Relaxed structures from a DFT study of one Br atom on free-standing monolayer 1H-WS2 with one S vacancy in the upper face

They can include metastable forms, forms that only their symmetry keeps from distorting, and reference structures, such as a clean host or a free molecule. Many lattices were held, and may come from another functional. Learned potentials proposed many of the starting structures, and made any amorphous part.

A sheet (1 Br, 53 S and 27 W atoms, net moment 1 μB), relaxed in r2SCAN+rVV10:
81
Lattice="14.2861 8.2481 0 -14.2861 8.2481 0 0 0 17" pbc="T T F"
S 4.758 2.746 6.737
S -9.533 5.507 6.728
S -6.356 5.497 6.723
S -3.178 5.492 6.726
S -0.001 5.476 6.736
S 3.176 5.491 6.727
S 6.354 5.497 6.723
S 9.532 5.507 6.727
S -4.77 8.244 6.716
S -1.591 8.235 6.712
S 1.589 8.235 6.712
S 4.768 8.243 6.715
S 7.947 8.25 6.729
S -7.95 8.25 6.73
S -6.354 10.997 6.72
S -3.185 10.985 6.705
S -0.001 10.983 6.704
S 3.184 10.985 6.705
S 6.352 10.998 6.719
S 9.526 10.995 6.736
S -1.613 13.725 6.689
S 1.612 13.724 6.689
S -0.001 0.011 6.841
S -1.589 2.725 6.769
S 1.587 2.725 6.77
S -11.138 8.27 6.766
S 11.136 8.27 6.764
W 0 14.578 8.212
W -3.185 3.675 8.302
W -0.001 3.663 8.321
W 3.182 3.674 8.303
W 6.352 3.666 8.287
W -7.94 6.414 8.286
W -4.768 6.416 8.281
W -1.59 6.413 8.284
W 1.588 6.412 8.284
W 4.767 6.415 8.281
W 7.938 6.414 8.285
W -9.522 9.167 8.306
W -6.352 9.165 8.28
W -3.178 9.158 8.271
W -0.001 9.154 8.267
W 3.176 9.158 8.271
W 6.349 9.165 8.279
W 9.519 9.168 8.304
W -4.761 11.909 8.275
W -1.597 11.899 8.261
W 1.595 11.899 8.261
W 4.759 11.909 8.275
W 7.932 11.915 8.286
W -3.164 14.663 8.293
W 3.162 14.662 8.293
W -1.605 0.938 8.37
W 1.602 0.938 8.371
S -6.354 5.5 9.845
S -3.184 5.516 9.849
S 3.182 5.516 9.849
S 6.352 5.5 9.845
S -7.926 8.245 9.849
S -4.763 8.25 9.837
S 4.761 8.249 9.837
S 7.924 8.245 9.848
S -1.588 8.25 9.834
S 1.586 8.25 9.834
S -6.343 10.996 9.841
S -3.174 10.989 9.832
S -0.001 10.987 9.818
S 3.172 10.989 9.832
S 6.341 10.996 9.841
S -4.758 13.739 9.841
S -1.572 13.728 9.828
S 1.571 13.727 9.829
S 4.756 13.738 9.841
S -4.778 2.757 9.859
S -1.615 2.8 9.887
S 1.612 2.799 9.888
S 4.776 2.757 9.86
S -0.001 5.515 9.855
S -11.077 8.234 9.88
S 11.074 8.235 9.879
Br -0.003 0.158 10.311

A sheet (1 Br, 53 S and 27 W atoms, net moment 1 μB), relaxed in r2SCAN+rVV10:
81
Lattice="14.2861 8.2481 0 -14.2861 8.2481 0 0 0 17" pbc="T T F"
S -0.023 16.477 5.609
S -1.623 2.714 5.711
S 1.578 2.717 5.704
S -0.021 5.486 5.746
S -11.141 8.25 5.709
S 11.101 8.253 5.713
S -1.588 13.728 5.711
S 1.544 13.729 5.711
S -6.369 5.483 5.77
S -3.196 5.475 5.767
S 3.157 5.482 5.759
S 6.329 5.483 5.769
S -7.96 8.236 5.766
S -4.783 8.231 5.776
S -1.61 8.233 5.768
S 1.568 8.233 5.768
S 4.743 8.235 5.774
S 7.92 8.236 5.765
S -9.54 10.982 5.758
S -6.368 10.98 5.77
S -3.191 10.981 5.765
S -0.021 10.978 5.76
S 3.15 10.983 5.764
S 6.33 10.981 5.77
S 9.501 10.983 5.763
S -4.784 13.73 5.75
S 4.744 13.73 5.751
W -12.793 9.102 7.216
W 12.75 9.108 7.223
W -0.022 14.725 7.221
W -3.185 3.628 7.315
W -0.023 3.619 7.273
W 3.148 3.637 7.308
W -7.966 6.403 7.322
W -4.779 6.394 7.332
W -1.605 6.391 7.32
W 1.566 6.389 7.319
W 4.739 6.397 7.328
W 7.925 6.402 7.32
W -6.375 9.149 7.332
W 6.335 9.149 7.331
W 9.525 9.15 7.313
W -9.567 9.15 7.312
W -3.193 9.152 7.331
W -0.02 9.15 7.326
W 3.152 9.154 7.33
W -7.959 11.896 7.327
W -4.775 11.904 7.321
W -1.597 11.915 7.311
W 1.555 11.916 7.311
W 4.734 11.904 7.321
W 7.918 11.898 7.329
W -3.165 14.665 7.276
W 3.124 14.665 7.275
S -1.556 2.646 8.832
S 1.524 2.652 8.787
S -11.23 8.232 8.827
S 11.19 8.232 8.829
S -1.559 13.815 8.828
S 1.517 13.816 8.828
S -0.02 5.443 8.861
S -6.377 5.484 8.887
S -3.182 5.461 8.882
S 3.146 5.464 8.879
S 6.335 5.484 8.884
S -7.982 8.235 8.882
S -4.782 8.231 8.891
S -1.604 8.226 8.885
S 1.564 8.224 8.884
S 4.741 8.233 8.889
S 7.94 8.232 8.882
S -9.56 10.973 8.879
S -6.365 10.988 8.885
S -3.182 11.001 8.881
S -0.02 10.997 8.878
S 3.14 11.002 8.881
S 6.324 10.987 8.886
S 9.518 10.973 8.881
S -4.747 13.752 8.862
S 4.706 13.753 8.862
Br 1.543 3.052 11.391

A sheet (1 Br, 53 S and 27 W atoms, net moment 1 μB), relaxed in r2SCAN+rVV10:
81
Lattice="14.2861 8.2481 0 -14.2861 8.2481 0 0 0 17" pbc="T T F"
Br 0.004 16.482 5.589
S -1.605 2.735 8.235
S 1.603 2.734 8.235
S 14.284 8.247 8.221
S -11.118 8.269 8.235
S 11.115 8.27 8.235
S -1.567 13.74 8.235
S 1.565 13.74 8.235
S -4.768 2.752 8.284
S 4.765 2.752 8.283
S -9.528 5.499 8.274
S -6.352 5.5 8.289
S -3.179 5.495 8.285
S -0.001 5.497 8.273
S 3.177 5.495 8.285
S 6.349 5.501 8.29
S 9.525 5.5 8.274
S -4.763 8.248 8.294
S -1.589 8.247 8.289
S 1.587 8.247 8.29
S 4.761 8.248 8.296
S -7.94 8.252 8.285
S 7.937 8.253 8.286
S -6.348 10.997 8.289
S -3.171 10.996 8.285
S -0.001 10.993 8.284
S 3.168 10.997 8.286
S 6.346 10.997 8.291
W -1.543 0.89 9.755
W 1.541 0.89 9.755
W -0.001 3.629 9.8
W -6.352 3.666 9.848
W -3.168 3.651 9.835
W 3.166 3.651 9.835
W 6.349 3.666 9.847
W -11.145 6.434 9.801
W -7.947 6.42 9.842
W -1.588 6.405 9.842
W 1.585 6.405 9.842
W 7.944 6.42 9.843
W 11.143 6.433 9.801
W -9.543 9.165 9.835
W -0.001 9.164 9.848
W 9.54 9.165 9.836
W -4.754 11.92 9.842
W -1.58 11.928 9.836
W 1.577 11.928 9.836
W 4.752 11.919 9.843
W -0.001 14.716 9.755
W -4.763 6.411 9.851
W 4.76 6.411 9.852
W -6.354 9.165 9.851
W -3.173 9.168 9.851
W 3.17 9.168 9.852
W 6.352 9.166 9.853
S -4.753 2.744 11.401
S -1.545 2.674 11.359
S 1.543 2.674 11.358
S 4.751 2.743 11.4
S -9.562 5.52 11.383
S -6.359 5.501 11.406
S -3.167 5.481 11.403
S -0.001 5.457 11.383
S 3.164 5.48 11.404
S 6.357 5.5 11.407
S 9.559 5.519 11.383
S -11.199 8.248 11.359
S -7.959 8.25 11.403
S -4.763 8.248 11.41
S -1.586 8.24 11.406
S 1.583 8.24 11.407
S 4.76 8.248 11.411
S 7.956 8.249 11.404
S 11.197 8.248 11.359
S -6.345 11.004 11.406
S -3.165 11.015 11.403
S -0.001 11.01 11.401
S 3.161 11.015 11.405
S 6.342 11.004 11.408
S -1.545 13.821 11.359
S 1.543 13.822 11.359

A sheet (1 Br, 53 S and 27 W atoms, net moment 1 μB), relaxed in r2SCAN+rVV10:
81
Lattice="14.2861 8.2481 0 -14.2861 8.2481 0 0 0 17" pbc="T T F"
Br -1.54 2.742 5.61
S -14.279 8.244 8.111
S 1.606 2.729 8.213
S 0.005 5.498 8.25
S -11.117 8.267 8.213
S 11.127 8.265 8.213
S -1.562 13.744 8.212
S 1.569 13.744 8.213
S -1.595 2.725 8.258
S -9.519 5.497 8.25
S -6.345 5.498 8.271
S -3.174 5.494 8.265
S 3.18 5.492 8.265
S 6.353 5.499 8.269
S -4.758 8.247 8.276
S -1.585 8.246 8.27
S 1.593 8.247 8.269
S 4.766 8.246 8.275
S -7.936 8.251 8.264
S 7.945 8.251 8.265
S -9.516 10.997 8.261
S -6.344 10.995 8.27
S -3.165 10.997 8.264
S 0.003 10.993 8.26
S 3.172 10.997 8.264
S 6.351 10.994 8.27
S 9.523 10.996 8.261
S -4.76 13.744 8.25
W -12.765 9.122 9.725
W 12.778 9.113 9.729
W 0.004 14.742 9.723
W -3.169 3.648 9.817
W 0.01 3.631 9.78
W 3.171 3.644 9.812
W -11.138 6.432 9.776
W -7.943 6.417 9.821
W -4.755 6.41 9.832
W -1.582 6.402 9.821
W 1.589 6.405 9.821
W 4.764 6.408 9.831
W 7.95 6.417 9.821
W -9.54 9.164 9.813
W -6.351 9.163 9.831
W -3.168 9.168 9.831
W 0.004 9.166 9.826
W 3.175 9.168 9.831
W 6.358 9.163 9.831
W 9.551 9.164 9.813
W -7.934 11.912 9.827
W -4.75 11.919 9.821
W -1.572 11.93 9.812
W 1.579 11.931 9.812
W 4.757 11.919 9.821
W 7.941 11.91 9.828
W -3.141 14.679 9.776
S -1.534 2.662 11.338
S 1.546 2.662 11.333
S -11.205 8.247 11.33
S 11.214 8.243 11.333
S -1.535 13.83 11.329
S 1.541 13.83 11.329
S -9.558 5.518 11.363
S -6.353 5.498 11.385
S -3.16 5.478 11.385
S 0.004 5.457 11.365
S 3.167 5.475 11.381
S 6.361 5.499 11.386
S -7.957 8.247 11.382
S -4.758 8.248 11.39
S -1.581 8.239 11.384
S 1.588 8.241 11.385
S 4.765 8.246 11.39
S 7.966 8.247 11.381
S -9.533 10.988 11.38
S -6.341 11.002 11.385
S -3.157 11.017 11.382
S 0.003 11.012 11.379
S 3.164 11.017 11.381
S 6.347 11.001 11.385
S 9.539 10.986 11.383
S -4.722 13.766 11.362

A sheet (1 Br, 53 S and 27 W atoms, net moment 1 μB), relaxed in r2SCAN+rVV10:
81
Lattice="14.2861 8.2481 0 -14.2861 8.2481 0 0 0 17" pbc="T T F"
Br -0.001 0.389 5.592
S -0.001 0.023 8.211
S -1.606 2.753 8.229
S 1.605 2.754 8.231
S -11.117 8.287 8.229
S 11.114 8.287 8.228
S -1.569 13.757 8.227
S 1.567 13.756 8.228
S -4.767 2.769 8.28
S 4.764 2.77 8.281
S -9.526 5.517 8.269
S -6.351 5.518 8.287
S -3.179 5.512 8.282
S 0 5.514 8.27
S 3.178 5.512 8.284
S 6.349 5.518 8.287
S 9.524 5.518 8.269
S -7.94 8.27 8.282
S -4.764 8.265 8.292
S -1.589 8.263 8.286
S 1.588 8.263 8.286
S 4.762 8.265 8.293
S 7.938 8.27 8.282
S -6.349 11.015 8.286
S -3.171 11.013 8.279
S -0.001 11.009 8.278
S 3.169 11.012 8.28
S 6.347 11.014 8.286
W -1.542 0.909 9.747
W 1.539 0.908 9.748
W -0.001 14.732 9.747
W -0.001 3.645 9.797
W -6.351 3.683 9.845
W -3.168 3.668 9.832
W 3.166 3.669 9.835
W 6.349 3.683 9.845
W -7.947 6.437 9.838
W -4.762 6.428 9.849
W -1.588 6.422 9.839
W 1.586 6.422 9.84
W 4.761 6.428 9.85
W 7.945 6.437 9.839
W -11.145 6.451 9.795
W 11.143 6.451 9.794
W -9.543 9.182 9.832
W -6.355 9.183 9.848
W -3.173 9.185 9.847
W -0.001 9.181 9.843
W 3.171 9.185 9.848
W 6.353 9.183 9.848
W 9.541 9.182 9.831
W -4.754 11.937 9.837
W -1.579 11.946 9.828
W 1.577 11.945 9.829
W 4.752 11.936 9.837
S -1.545 2.69 11.354
S 1.542 2.69 11.355
S -4.753 2.76 11.397
S 4.751 2.759 11.398
S -9.563 5.536 11.378
S -6.359 5.518 11.404
S -3.167 5.498 11.401
S -0.001 5.474 11.38
S 3.165 5.499 11.403
S 6.358 5.518 11.404
S 9.561 5.536 11.378
S -11.201 8.264 11.353
S -7.959 8.267 11.399
S -4.763 8.267 11.407
S -1.586 8.258 11.403
S 1.583 8.258 11.403
S 4.761 8.267 11.408
S 7.957 8.267 11.4
S 11.199 8.265 11.352
S -6.343 11.022 11.403
S -3.163 11.033 11.398
S -0.001 11.029 11.395
S 3.161 11.033 11.398
S 6.342 11.022 11.402
S -1.544 13.839 11.351
S 1.541 13.839 11.351

A sheet (53 S and 27 W atoms), relaxed in r2SCAN+rVV10:
80
Lattice="14.2861 8.2481 0 -14.2861 8.2481 0 0 0 17" pbc="T T F"
S 14.285 8.246 6.86
S -1.6 2.729 6.961
S 1.598 2.729 6.961
S 4.764 2.749 7.01
S -6.35 5.498 7.02
S -3.178 5.492 7.015
S -0.001 5.498 7
S 3.176 5.492 7.015
S 6.348 5.498 7.02
S 9.522 5.496 7
S -7.941 8.25 7.014
S -4.763 8.246 7.026
S -1.59 8.245 7.02
S 1.588 8.245 7.02
S 4.761 8.246 7.026
S -11.123 8.266 6.961
S 7.939 8.25 7.015
S 11.121 8.266 6.961
S -6.35 10.994 7.02
S -3.171 10.996 7.014
S -0.001 10.992 7.01
S 3.169 10.996 7.015
S 6.347 10.994 7.02
S 9.52 10.997 7.01
S -1.566 13.743 6.96
S 1.564 13.743 6.96
S 4.762 13.744 7
W 1.515 0.874 8.471
W -0.001 3.628 8.525
W 12.769 9.122 8.471
W -3.145 14.679 8.524
W -0.001 14.743 8.47
W 3.143 14.679 8.525
W -3.166 3.644 8.561
W 3.163 3.644 8.561
W -7.948 6.417 8.571
W -4.761 6.408 8.581
W -1.587 6.403 8.571
W 1.585 6.403 8.571
W 4.759 6.408 8.581
W 7.946 6.417 8.571
W -9.547 9.163 8.561
W -6.356 9.162 8.581
W -3.173 9.167 8.581
W -0.001 9.164 8.576
W 3.171 9.167 8.581
W 6.354 9.163 8.582
W 9.545 9.163 8.561
W -7.939 11.911 8.577
W -4.755 11.918 8.571
W -1.576 11.93 8.56
W 1.574 11.93 8.561
W 4.753 11.918 8.571
W 7.937 11.911 8.577
S -1.539 2.661 10.078
S 1.536 2.661 10.078
S -6.358 5.497 10.135
S -3.164 5.474 10.131
S -0.001 5.453 10.112
S 3.162 5.473 10.131
S 6.356 5.497 10.135
S -11.213 8.246 10.078
S -7.964 8.248 10.131
S -4.763 8.246 10.14
S -1.585 8.239 10.135
S 1.583 8.239 10.135
S 4.761 8.246 10.14
S 7.962 8.247 10.131
S 11.21 8.246 10.077
S -9.54 10.987 10.128
S -6.346 11.002 10.135
S -3.162 11.017 10.131
S -0.001 11.012 10.128
S 3.16 11.017 10.131
S 6.344 11.002 10.136
S 9.538 10.987 10.128
S -4.725 13.766 10.111
S -1.538 13.831 10.077
S 1.536 13.831 10.077
S 4.723 13.767 10.112
